Relaxed point defects in Bi4Ba3Sr9I4Br8 (C2)

Each is one defect in a periodic cell, named by the atoms that it adds and removes. Nearby atoms may have rearranged, and its site needn't be the most stable one. Unless it was free, the lattice is the bulk crystal's, which may come from another functional.

One interstitial H atom (Ba6Bi8Br16HI8Sr18, charge +1), relaxed in r2SCAN:
57
Lattice="-0.0682 -9.4415 9.3437 0.0682 -9.4415 -9.3437 13.56 0 -0.0992" pbc="T T T"
Sr 3.372 -9.476 -9.312
Ba 13.587 -11.835 -7.029
I 3.456 -7.073 -6.911
Br 13.574 -9.308 -4.873
Br 13.453 -4.899 -4.807
Sr 10.257 -4.781 -4.766
Ba 10.222 -9.456 -4.688
Br 6.926 -9.172 -4.666
Br 7.092 -4.891 -4.713
Sr 0.062 -7.19 -2.555
Ba 6.782 -11.783 -2.465
I 3.445 -7.026 -2.482
Sr 6.691 -16.505 -2.363
Sr 6.971 -7.036 -2.371
Br 10.168 -2.399 -2.379
Bi 3.39 -16.556 -2.286
Sr 0.103 -16.513 -2.331
Br 3.457 -11.912 -2.308
Br 10.129 -11.705 -2.15
Bi 10.347 -6.973 -2.245
Br 3.249 -2.374 -2.137
Bi 13.287 -4.927 -0.255
I 0.038 -9.501 -0.05
Sr 3.518 -9.46 -0.071
Sr 9.966 -4.523 -0.078
Bi 6.798 -14.178 -0.038
Sr 3.496 -14.147 -0.039
Sr 10.097 -14.121 -0.047
I 0.011 -14.045 -0.023
Sr 10.115 -9.407 0.026
Bi 6.821 -9.347 -0.036
Sr 3.25 -4.729 -0.007
I 6.643 -4.569 -0.044
I 6.78 -0.11 -0.028
H 0.986 -3.53 0.14
Br 3.483 -11.755 2.091
Br 10.199 -2.267 2.075
Bi 10.189 -16.516 2.224
Sr 13.478 -16.507 2.179
Br 10.161 -11.891 2.236
Bi 3.337 -7.081 2.25
Sr 6.885 -16.495 2.29
Sr 6.651 -7.054 2.327
Br 3.271 -2.53 2.261
Ba 6.829 -11.782 2.393
Sr 0.078 -7.16 2.402
I 10.165 -6.916 2.369
Br 6.694 -9.208 4.622
Br 0.159 -4.925 4.625
Ba 3.383 -9.532 4.661
Br 0.014 -9.261 4.687
Br 6.521 -4.89 4.652
Sr 3.351 -4.818 4.681
Ba 13.417 -11.771 6.755
I 10.116 -7.025 6.81
Sr 10.167 -9.393 9.219
Bi 13.478 -9.446 9.23

One interstitial H atom (Ba6Bi8Br16HI8Sr18, atomic moments summing to 0.6 μB), relaxed in r2SCAN:
57
Lattice="-0.0682 -9.4415 9.3437 0.0682 -9.4415 -9.3437 13.56 0 -0.0992" pbc="T T T"
I 3.47 -7.086 -6.927
Br 13.56 -9.306 -4.854
Ba 10.227 -9.505 -4.746
Br 6.896 -9.201 -4.705
Br 7.073 -4.875 -4.727
Br 13.434 -4.913 -4.745
Sr 10.258 -4.786 -4.742
Sr 13.517 -7.2 -2.55
Ba 6.76 -11.778 -2.477
I 3.393 -7.004 -2.461
Sr 6.671 -16.505 -2.366
Sr 6.901 -7.047 -2.396
Br 10.259 -2.446 -2.364
Bi 3.38 -16.557 -2.28
Br 3.442 -11.914 -2.296
Bi 10.223 -7.058 -2.33
Ba 0.085 -2.408 -2.302
Br 10.106 -11.73 -2.163
Br 3.444 -2.342 -2.228
Bi 13.526 -18.768 -0.11
Sr 3.484 -9.439 -0.074
Bi 13.313 -5.005 -0.148
I 6.665 -4.591 -0.059
Sr 10.062 -4.636 -0.093
Sr 3.488 -14.153 -0.04
Bi 6.79 -14.174 -0.042
Sr 10.096 -14.126 -0.042
I 0.012 -14.041 -0.01
I 0.009 -9.594 -0.017
Bi 6.783 -9.357 -0.046
Sr 10.085 -9.411 -0.005
Sr 3.141 -4.613 0.021
H 1.278 -3.085 0.029
Sr 3.274 -0.078 0.013
I 6.779 -0.099 -0.03
Br 10.247 -2.294 2.024
Br 3.473 -11.758 2.082
Bi 10.182 -16.513 2.215
Sr 13.474 -16.495 2.234
Br 10.141 -11.889 2.224
Bi 3.321 -7.059 2.233
Sr 6.892 -16.491 2.289
Sr 6.616 -7.043 2.301
Ba 0.079 -2.411 2.281
Ba 6.815 -11.771 2.392
Sr 0.049 -7.176 2.403
I 10.099 -7.006 2.401
Br 3.4 -2.491 2.394
Ba 3.338 -9.505 4.633
Br 6.667 -9.2 4.615
Br 0.142 -4.912 4.627
Br -0.007 -9.296 4.721
Br 6.505 -4.895 4.654
Sr 3.326 -4.825 4.675
I 10.087 -7.019 6.812
Sr 0.022 -7.06 6.984
Sr 10.185 -9.414 9.207

One interstitial H atom (Ba12Bi16Br32HI16Sr36, charge -1), relaxed in r2SCAN:
113
Lattice="-0.1364 0 18.6874 0 -18.883 0 13.4918 -9.4415 9.2445" pbc="T T T"
I 0.009 -9.528 0.036
Sr 0.037 -7.029 2.346
Bi 3.254 -6.907 2.298
I 3.386 -16.51 2.405
Ba 0.019 -2.338 2.419
Ba 3.533 -9.518 4.503
Br 6.534 -4.927 4.62
Br 0.076 -9.215 4.658
Br 0.137 -4.845 4.689
Sr 3.355 -4.753 4.683
Br 6.947 -9.268 4.883
Ba 6.706 -21.234 6.826
I 3.334 -16.465 6.84
Sr 6.829 -16.484 6.92
Bi 10.12 -16.512 6.974
Br 10.136 -11.894 6.956
Sr 0.059 -7.062 6.973
Bi 3.347 -7.097 7.01
Sr 6.632 -7.032 6.979
Br 3.38 -2.433 7.03
Br 10.047 -21.191 7.139
Br 3.273 -11.745 7.179
Sr 3.427 -18.866 9.243
Sr 10.184 -14.118 9.22
Sr 10.181 -9.429 9.202
Bi 6.718 -23.59 9.295
Sr 10.02 -23.56 9.293
Sr 10.036 -18.868 9.295
Bi 6.727 -18.816 9.257
Sr 3.223 -14.115 9.323
I 6.703 -14.031 9.27
I 6.713 -9.526 9.319
Bi -0.065 -9.37 9.332
Sr 3.243 -9.432 9.336
Sr 3.413 -4.704 9.27
I -0.067 -4.601 9.336
I -0.031 -0.091 9.309
Br 3.392 -21.194 11.4
Br 10.155 -11.748 11.368
Bi 10.102 -25.959 11.533
Sr 13.393 -25.931 11.568
Br 10.062 -21.327 11.558
Sr 0.009 -16.496 11.646
Bi 3.303 -16.517 11.565
Sr 6.591 -16.499 11.601
Br 3.276 -11.903 11.599
Sr 6.811 -7.039 11.615
Ba 6.742 -21.197 11.714
I 10.063 -16.468 11.706
Ba -0.044 -11.774 11.76
I 3.322 -7.032 11.77
Br 13.407 -28.086 13.896
Br 13.259 -23.757 13.905
Br 6.901 -23.74 13.933
Sr 10.081 -23.683 13.931
Br 6.616 -18.641 13.941
Br 6.465 -14.357 13.938
Ba 10.065 -9.494 13.938
Br 6.737 -9.2 13.915
Ba 3.279 -18.947 13.95
Br -0.054 -18.658 13.986
Br 0.107 -14.329 13.977
Sr 3.284 -14.252 13.977
Ba 13.424 -21.205 16.126
Ba 6.616 -11.807 16.142
Sr 13.339 -25.924 16.234
I 10.032 -16.479 16.154
Bi 10.06 -25.951 16.316
Br 10.091 -21.346 16.31
Sr -0.04 -16.503 16.317
Bi 3.253 -16.548 16.347
Sr 6.549 -16.49 16.305
Br 3.306 -11.95 16.323
I 3.262 -7.119 16.312
Sr 6.749 -7.042 16.268
Br 10.01 -11.788 16.459
Br 3.183 -2.309 16.511
Sr 10.123 -18.88 18.548
Bi 6.776 -9.415 18.465
Sr 10.097 -23.594 18.593
Bi 13.415 -23.608 18.57
I 6.644 -18.979 18.625
Sr 3.326 -14.154 18.583
Bi 6.62 -14.151 18.631
Sr 9.916 -14.106 18.639
Sr 9.997 -9.459 18.634
I 6.637 -23.592 18.723
Sr 3.159 -18.885 18.687
Sr 3.168 -4.662 18.676
Sr 3.528 -9.484 18.986
Br 10.101 -21.193 20.715
Br 3.053 -12.03 20.815
Sr 6.725 -16.472 20.949
Bi 10.023 -16.516 20.869
Sr 13.315 -16.49 20.922
Br 9.922 -11.898 20.913
Br 3.198 -2.398 20.943
I 10.036 -25.963 21.054
Ba 6.485 -11.648 21.065
H 4.931 -9.596 21.135
Sr 6.359 -7.405 21.051
Br 13.33 -18.648 23.243
Ba 10 -18.929 23.266
Br 6.664 -18.646 23.293
Br 6.809 -14.306 23.269
Br 13.174 -14.332 23.268
Sr 9.98 -14.226 23.256
I 9.987 -25.883 25.501
Ba 13.324 -11.781 25.479
Sr 13.294 -16.515 25.619
Bi 13.345 -28.256 27.913
I 13.333 -23.489 27.889
Bi 13.337 -14.16 27.912
